Relaxed structures: P63/mmc Hf(0001) on F-43m BAs(111)A

13 cells of Hf(0001) on 12 of BAs(111)A, with [7-5-20] along [2-1-1]; the film is strained by +2.0% and +2.0% in the plane and −0.7% along its normal. The learned potential PET-MAD placed the film on the substrate, for up to three pairs of terminations. DFT then relaxed up to 6 Å on each side of the interface, with the rest of the substrate held and the rest of the film rigid, and the same atoms of each slab alone.

The interface (As96B96Hf65), relaxed in r2SCAN+rVV10:
257
Lattice="10.1409 5.8548 0 -10.1409 5.8548 0 0 0 46.08" pbc="T T F"
As -1.716 1.001 6.74
As -3.377 3.866 6.74
As 3.383 3.866 6.74
As -8.412 6.844 6.74
As -1.651 6.844 6.74
As 5.11 6.844 6.74
As -5.096 6.856 6.74
As 1.665 6.856 6.74
As 0.003 9.721 6.74
B -3.379 1.95 7.73
B -6.759 7.805 7.73
B 0.002 7.805 7.73
B 0.006 1.071 7.911
B -9.21 5.318 7.914
B -4.308 5.317 7.912
B -2.45 5.318 7.914
B 2.452 5.317 7.912
B 4.311 5.318 7.914
B -3.374 6.926 7.911
B 3.386 6.926 7.911
B -0.928 11.172 7.912
As 0.001 1.909 9.8
As 3.379 1.951 9.773
As -8.487 4.903 9.8
As -5.032 4.901 9.8
As -1.727 4.903 9.8
As 1.728 4.901 9.8
As 5.034 4.903 9.8
As 8.489 4.901 9.8
As -3.379 7.764 9.8
As -0.001 7.806 9.773
As 3.381 7.764 9.8
As 6.76 7.806 9.773
B -1.696 2.924 10.458
B 1.695 2.923 10.459
B 5.065 2.924 10.458
B -6.761 5.858 10.457
B 0 5.858 10.457
B 6.76 5.858 10.457
B -1.685 8.778 10.459
B 1.685 8.778 10.458
B 5.075 8.778 10.459
B 0 0 10.612
B -3.38 5.855 10.612
B 3.38 5.855 10.612
As 0 0 12.573
As -5.07 2.927 12.573
As -1.69 2.927 12.573
As 1.69 2.927 12.573
As 5.07 2.927 12.573
As -6.761 5.855 12.573
As -3.38 5.855 12.573
As 0 5.855 12.573
As 3.38 5.855 12.573
As 6.761 5.855 12.573
As -1.69 8.782 12.573
As 1.69 8.782 12.573
B -1.69 0.976 13.263
B 1.69 0.976 13.263
B -6.761 3.903 13.263
B -3.38 3.903 13.263
B 0 3.903 13.263
B 3.38 3.903 13.263
B 6.761 3.903 13.263
B -5.07 6.831 13.263
B -1.69 6.831 13.263
B 1.69 6.831 13.263
B 5.07 6.831 13.263
B 0 9.758 13.263
As -1.69 0.976 15.333
As 1.69 0.976 15.333
As -6.761 3.903 15.333
As -3.38 3.903 15.333
As 0 3.903 15.333
As 3.38 3.903 15.333
As 6.761 3.903 15.333
As -5.07 6.831 15.333
As -1.69 6.831 15.333
As 1.69 6.831 15.333
As 5.07 6.831 15.333
As 0 9.758 15.333
B -3.38 1.952 16.023
B 0 1.952 16.023
B 3.38 1.952 16.023
B -8.451 4.879 16.023
B -5.07 4.879 16.023
B -1.69 4.879 16.023
B 1.69 4.879 16.023
B 5.07 4.879 16.023
B 8.451 4.879 16.023
B -3.38 7.806 16.023
B 0 7.806 16.023
B 3.38 7.806 16.023
As -3.38 1.952 18.093
As 0 1.952 18.093
As 3.38 1.952 18.093
As -8.451 4.879 18.093
As -5.07 4.879 18.093
As -1.69 4.879 18.093
As 1.69 4.879 18.093
As 5.07 4.879 18.093
As 8.451 4.879 18.093
As -3.38 7.806 18.093
As 0 7.806 18.093
As 3.38 7.806 18.093
B 0 0 18.783
B -5.07 2.927 18.783
B -1.69 2.927 18.783
B 1.69 2.927 18.783
B 5.07 2.927 18.783
B -6.761 5.855 18.783
B -3.38 5.855 18.783
B 0 5.855 18.783
B 3.38 5.855 18.783
B 6.761 5.855 18.783
B -1.69 8.782 18.783
B 1.69 8.782 18.783
As 0 0 20.853
As -5.07 2.927 20.853
As -1.69 2.927 20.853
As 1.69 2.927 20.853
As 5.07 2.927 20.853
As -6.761 5.855 20.853
As -3.38 5.855 20.853
As 0 5.855 20.853
As 3.38 5.855 20.853
As 6.761 5.855 20.853
As -1.69 8.782 20.853
As 1.69 8.782 20.853
B -1.69 0.976 21.543
B 1.69 0.976 21.543
B -6.761 3.903 21.543
B -3.38 3.903 21.543
B 0 3.903 21.543
B 3.38 3.903 21.543
B 6.761 3.903 21.543
B -5.07 6.831 21.543
B -1.69 6.831 21.543
B 1.69 6.831 21.543
B 5.07 6.831 21.543
B 0 9.758 21.543
As -1.695 0.987 23.58
As -6.772 3.912 23.614
As -3.387 3.896 23.58
As 0.012 3.909 23.615
As 3.37 3.9 23.64
As -8.445 6.827 23.639
As -5.07 6.841 23.64
As -1.692 6.838 23.638
As 1.682 6.825 23.639
As 5.079 6.829 23.579
As -3.383 9.745 23.614
As 0.006 9.756 23.637
B -1.705 4.861 24.236
B 8.441 4.902 24.234
B 3.401 7.804 24.233
B -3.383 1.952 24.259
B -0.014 1.952 24.255
B 3.379 1.953 24.344
B -5.065 4.87 24.253
B 5.075 4.889 24.254
B -0.001 7.807 24.34
B -8.456 4.881 24.353
B 1.69 4.882 24.36
B -3.379 7.804 24.355
As -0.053 1.935 26.312
As -5.033 4.844 26.31
As -1.752 4.827 26.28
As 5.077 4.934 26.31
As 8.434 4.96 26.278
As 3.453 7.779 26.276
As 6.755 7.807 26.335
As 3.378 1.953 26.494
As -8.436 4.876 26.486
As 1.676 4.868 26.499
As -3.388 7.824 26.488
As -0.004 7.802 26.497
B 1.564 2.841 27.136
B 5.058 3.078 27.133
B -6.628 5.792 27.128
B -0.165 5.77 27.088
B 1.842 8.685 27.071
B -1.682 8.968 27.078
B -0.07 0.045 27.177
B -5.04 2.914 27.163
B -1.725 2.899 27.162
B -3.387 5.775 27.174
B 3.451 5.895 27.175
B 6.747 5.895 27.159
Hf -4.978 4.682 29.044
Hf -1.8 4.718 28.98
Hf 8.342 5.031 28.978
Hf 3.527 7.819 28.979
Hf -0.224 1.946 29.053
Hf 5.173 5.067 29.053
Hf 6.753 7.805 29.061
Hf 0.975 9.158 29.146
Hf -7.511 6.239 29.239
Hf 0.634 6.246 29.203
Hf -5.079 7.936 29.239
Hf -1.729 8.004 29.17
Hf 2.402 3.339 29.257
As 2.818 5.66 30.356
As -3.299 6.409 30.373
As 0.418 11.305 30.372
Hf -2.123 3.263 31.862
Hf 0.905 4.257 31.885
Hf -7.577 4.484 31.885
Hf 7.226 5.991 31.851
Hf -6.795 7.765 31.942
Hf 4.933 8.212 31.866
Hf -3.546 8.738 31.891
Hf -1.246 6.429 32.002
Hf 1.743 7.402 32.001
Hf -0.589 9.487 31.984
Hf 0.259 1.272 32.171
Hf 4.32 4.91 32.172
Hf -4.669 5.417 32.172
Hf -0.294 2.818 34.441
Hf 2.826 3.719 34.441
Hf -5.755 4.169 34.441
Hf 5.946 4.62 34.441
Hf -2.635 5.07 34.441
Hf 9.066 5.52 34.441
Hf 0.486 5.971 34.441
Hf -8.095 6.421 34.441
Hf 3.606 6.872 34.441
Hf -4.975 7.322 34.441
Hf 6.726 7.772 34.441
Hf -1.855 8.223 34.441
Hf 1.266 9.123 34.441
Hf 0.226 1.014 36.989
Hf -2.114 3.266 36.989
Hf 1.006 4.167 36.989
Hf -7.575 4.617 36.989
Hf 4.126 5.068 36.989
Hf -4.454 5.518 36.989
Hf 7.247 5.968 36.989
Hf -1.334 6.419 36.989
Hf 1.786 7.32 36.989
Hf -6.794 7.77 36.989
Hf 4.907 8.22 36.989
Hf -3.674 8.671 36.989
Hf -0.554 9.571 36.989
Hf -0.294 2.81 39.38
Hf 2.827 3.711 39.38
Hf -5.754 4.161 39.38
Hf 5.947 4.611 39.38
Hf -2.634 5.062 39.38
Hf 9.067 5.512 39.38
Hf 0.487 5.962 39.38
Hf -8.094 6.413 39.38
Hf 3.607 6.863 39.38
Hf -4.974 7.314 39.38
Hf 6.727 7.764 39.38
Hf -1.854 8.214 39.38
Hf 1.266 9.115 39.38

The strained slab of P63/mmc Hf(0001) alone (Hf65), relaxed in r2SCAN+rVV10:
65
Lattice="10.1409 5.8548 0 -10.1409 5.8548 0 0 0 23.04" pbc="T T F"
Hf -0.308 2.826 6.653
Hf 2.812 3.727 6.653
Hf -5.769 4.177 6.653
Hf 5.932 4.628 6.653
Hf -2.648 5.078 6.653
Hf 9.053 5.529 6.653
Hf 0.472 5.979 6.653
Hf -8.109 6.429 6.653
Hf 3.592 6.88 6.653
Hf -4.989 7.33 6.653
Hf 6.712 7.78 6.653
Hf -1.868 8.231 6.653
Hf 1.252 9.132 6.653
Hf 0.209 1.024 8.99
Hf 3.33 1.925 8.99
Hf -2.131 3.276 8.99
Hf 0.989 4.177 8.99
Hf -7.591 4.627 8.99
Hf 4.11 5.077 8.99
Hf -4.471 5.528 8.99
Hf 7.23 5.978 8.99
Hf -1.351 6.429 8.99
Hf 1.77 7.329 8.99
Hf 4.89 8.23 8.99
Hf -3.691 8.681 8.99
Hf -0.571 9.581 8.99
Hf -0.323 2.826 11.516
Hf 2.797 3.726 11.516
Hf -5.784 4.177 11.516
Hf 5.917 4.627 11.516
Hf -2.664 5.077 11.516
Hf 9.037 5.528 11.516
Hf 0.457 5.978 11.516
Hf -8.124 6.428 11.516
Hf 3.577 6.879 11.516
Hf -5.004 7.329 11.516
Hf 6.697 7.78 11.516
Hf -1.883 8.23 11.516
Hf 1.237 9.131 11.516
Hf 0.197 1.022 14.064
Hf 3.317 1.922 14.064
Hf -2.143 3.273 14.064
Hf 0.977 4.174 14.064
Hf -7.604 4.625 14.064
Hf 4.097 5.075 14.064
Hf -4.483 5.525 14.064
Hf 7.218 5.976 14.064
Hf -1.363 6.426 14.064
Hf 1.757 7.327 14.064
Hf 4.878 8.228 14.064
Hf -3.703 8.678 14.064
Hf -0.583 9.579 14.064
Hf -0.323 2.817 16.456
Hf 2.798 3.718 16.456
Hf -5.783 4.168 16.456
Hf 5.918 4.619 16.456
Hf -2.663 5.069 16.456
Hf 9.038 5.519 16.456
Hf 0.458 5.97 16.456
Hf -8.123 6.42 16.456
Hf 3.578 6.871 16.456
Hf -5.003 7.321 16.456
Hf 6.698 7.771 16.456
Hf -1.883 8.222 16.456
Hf 1.238 9.123 16.456

The interface (As96B96Hf65), relaxed in r2SCAN+rVV10:
257
Lattice="10.1409 5.8548 0 -10.1409 5.8548 0 0 0 46.08" pbc="T T F"
B -0.001 1.955 6.838
B -3.381 7.81 6.838
B 3.38 7.81 6.838
As -3.376 3.907 7.307
As 3.384 3.907 7.307
As 0.004 9.762 7.307
As -1.651 0.999 7.587
As 1.657 1.001 7.593
As 0.003 3.866 7.595
As -5.031 6.854 7.587
As -1.723 6.856 7.593
As 1.73 6.854 7.587
As 5.038 6.856 7.593
As -3.378 9.721 7.595
As 3.383 9.721 7.595
B -3.377 2.045 8.189
B 3.383 2.045 8.189
B -4.987 4.835 8.188
B -1.767 4.836 8.19
B 1.773 4.835 8.188
B 4.994 4.836 8.19
B 0.003 7.9 8.189
B -1.607 10.69 8.188
B 1.613 10.69 8.19
B 0.006 1.957 8.592
B -3.374 7.812 8.592
B 3.386 7.812 8.592
As -3.377 1.963 10.32
As 3.384 1.963 10.32
As -5.061 4.877 10.321
As -1.695 4.878 10.321
As 1.699 4.877 10.321
As 5.066 4.878 10.321
As 0.004 7.818 10.32
As -1.681 10.732 10.321
As 1.685 10.733 10.321
As 0.002 1.953 10.53
As -3.379 7.808 10.53
As 3.382 7.808 10.53
B -6.759 5.855 11.022
B 0.001 5.855 11.022
B 6.762 5.855 11.022
B -5.045 2.942 11.068
B -1.713 2.944 11.068
B 1.716 2.942 11.068
B 5.047 2.944 11.068
B -3.379 5.826 11.068
B 3.382 5.826 11.068
B -1.664 8.797 11.068
B 1.667 8.799 11.068
B 0.002 11.681 11.068
As 0 0 13.125
As -5.07 2.927 13.125
As -1.69 2.927 13.125
As 1.69 2.927 13.125
As 5.07 2.927 13.125
As -6.761 5.855 13.125
As -3.38 5.855 13.125
As 0 5.855 13.125
As 3.38 5.855 13.125
As 6.761 5.855 13.125
As -1.69 8.782 13.125
As 1.69 8.782 13.125
B -1.69 0.976 13.815
B 1.69 0.976 13.815
B -6.761 3.903 13.815
B -3.38 3.903 13.815
B 0 3.903 13.815
B 3.38 3.903 13.815
B 6.761 3.903 13.815
B -5.07 6.831 13.815
B -1.69 6.831 13.815
B 1.69 6.831 13.815
B 5.07 6.831 13.815
B 0 9.758 13.815
As -1.69 0.976 15.885
As 1.69 0.976 15.885
As -6.761 3.903 15.885
As -3.38 3.903 15.885
As 0 3.903 15.885
As 3.38 3.903 15.885
As 6.761 3.903 15.885
As -5.07 6.831 15.885
As -1.69 6.831 15.885
As 1.69 6.831 15.885
As 5.07 6.831 15.885
As 0 9.758 15.885
B -3.38 1.952 16.575
B 0 1.952 16.575
B 3.38 1.952 16.575
B -8.451 4.879 16.575
B -5.07 4.879 16.575
B -1.69 4.879 16.575
B 1.69 4.879 16.575
B 5.07 4.879 16.575
B 8.451 4.879 16.575
B -3.38 7.806 16.575
B 0 7.806 16.575
B 3.38 7.806 16.575
As -3.38 1.952 18.645
As 0 1.952 18.645
As 3.38 1.952 18.645
As -8.451 4.879 18.645
As -5.07 4.879 18.645
As -1.69 4.879 18.645
As 1.69 4.879 18.645
As 5.07 4.879 18.645
As 8.451 4.879 18.645
As -3.38 7.806 18.645
As 0 7.806 18.645
As 3.38 7.806 18.645
B 0 0 19.335
B -5.07 2.927 19.335
B -1.69 2.927 19.335
B 1.69 2.927 19.335
B 5.07 2.927 19.335
B -6.761 5.855 19.335
B -3.38 5.855 19.335
B 0 5.855 19.335
B 3.38 5.855 19.335
B 6.761 5.855 19.335
B -1.69 8.782 19.335
B 1.69 8.782 19.335
As 0 0 21.405
As -5.07 2.927 21.405
As -1.69 2.927 21.405
As 1.69 2.927 21.405
As 5.07 2.927 21.405
As -6.761 5.855 21.405
As -3.38 5.855 21.405
As 0 5.855 21.405
As 3.38 5.855 21.405
As 6.761 5.855 21.405
As -1.69 8.782 21.405
As 1.69 8.782 21.405
B -1.69 0.976 22.095
B 1.69 0.976 22.095
B -6.761 3.903 22.095
B -3.38 3.903 22.095
B 0 3.903 22.095
B 3.38 3.903 22.095
B 6.761 3.903 22.095
B -5.07 6.831 22.095
B -1.69 6.831 22.095
B 1.69 6.831 22.095
B 5.07 6.831 22.095
B 0 9.758 22.095
As 3.362 3.903 24.107
As -8.441 6.815 24.106
As -5.062 6.847 24.107
As -3.367 3.899 24.183
As 0.003 3.922 24.185
As -1.694 6.815 24.208
As 1.705 6.833 24.209
As 5.068 6.845 24.181
As 8.44 6.821 24.182
As -3.364 9.745 24.184
As 3.363 9.749 24.186
As -0.01 9.768 24.207
B 0.024 1.938 24.716
B 3.38 1.952 24.741
B -5.071 4.906 24.718
B 5.048 4.865 24.714
B -3.38 1.951 24.906
B -8.464 4.903 24.88
B 1.719 4.878 24.884
B 8.45 4.888 24.95
B -3.395 7.782 24.881
B 0 7.806 24.864
B -1.696 4.872 24.952
B 3.39 7.803 24.952
As 0.123 1.907 26.694
As 4.978 4.797 26.691
As -5.092 5.002 26.698
As 3.378 1.951 26.767
As 1.886 4.895 27.005
As -8.559 5.037 27
As -3.466 7.637 27.001
As 0 7.806 26.962
As -3.379 1.95 27.077
As -1.604 4.819 27.12
As 8.364 4.842 27.119
As 3.395 7.903 27.123
B -1.399 2.764 27.588
B 1.718 2.818 27.588
B 4.961 2.954 27.585
B -5.079 3.257 27.593
B 6.485 5.674 27.587
B -6.688 5.934 27.586
B 0.173 5.816 27.672
B -1.812 8.654 27.67
B 1.64 8.948 27.67
Hf 4.178 5.08 29.128
Hf -4.47 5.55 29.146
Hf 0.267 1.105 29.158
Hf -1.403 6.603 29.317
Hf 1.739 7.193 29.312
Hf -0.333 9.621 29.306
Hf -3.617 8.867 29.444
Hf 3.375 1.952 29.494
Hf 0.894 4.151 29.453
Hf -7.423 4.559 29.451
Hf -2.203 3.368 29.608
Hf 7.386 6.079 29.616
Hf 4.943 8.127 29.622
Hf 2.385 5.519 31.792
Hf -3.183 6.89 31.796
Hf -0.002 7.797 31.817
Hf 0.785 11.015 31.794
Hf -1.487 1.536 31.9
Hf 1.514 2.372 31.887
Hf 4.675 3.344 31.881
Hf -3.972 3.807 31.902
Hf -0.779 4.76 31.884
Hf -6.214 5.975 31.885
Hf 5.441 6.353 31.902
Hf 3.005 8.657 31.885
Hf -2.255 9.99 31.884
Hf 0.252 1.047 34.339
Hf 3.372 1.948 34.339
Hf -2.088 3.299 34.339
Hf 1.032 4.2 34.339
Hf -7.549 4.65 34.339
Hf 4.152 5.101 34.339
Hf -4.428 5.551 34.339
Hf 7.273 6.001 34.339
Hf -1.308 6.452 34.339
Hf 1.812 7.352 34.339
Hf 4.932 8.253 34.339
Hf -3.648 8.703 34.339
Hf -0.528 9.604 34.339
Hf -1.568 1.495 36.886
Hf 1.552 2.396 36.886
Hf 4.673 3.297 36.886
Hf -3.908 3.747 36.886
Hf -0.788 4.648 36.886
Hf 2.332 5.548 36.886
Hf -6.248 5.999 36.886
Hf 5.453 6.449 36.886
Hf -3.128 6.899 36.886
Hf -0.008 7.8 36.886
Hf 3.113 8.701 36.886
Hf -2.348 10.052 36.886
Hf 0.772 10.953 36.886
Hf 0.253 1.039 39.278
Hf -2.087 3.291 39.278
Hf 1.033 4.191 39.278
Hf -7.548 4.642 39.278
Hf 4.153 5.092 39.278
Hf -4.428 5.543 39.278
Hf 7.273 5.993 39.278
Hf -1.307 6.443 39.278
Hf 1.813 7.344 39.278
Hf -6.768 7.794 39.278
Hf 4.933 8.245 39.278
Hf -3.648 8.695 39.278
Hf -0.527 9.596 39.278
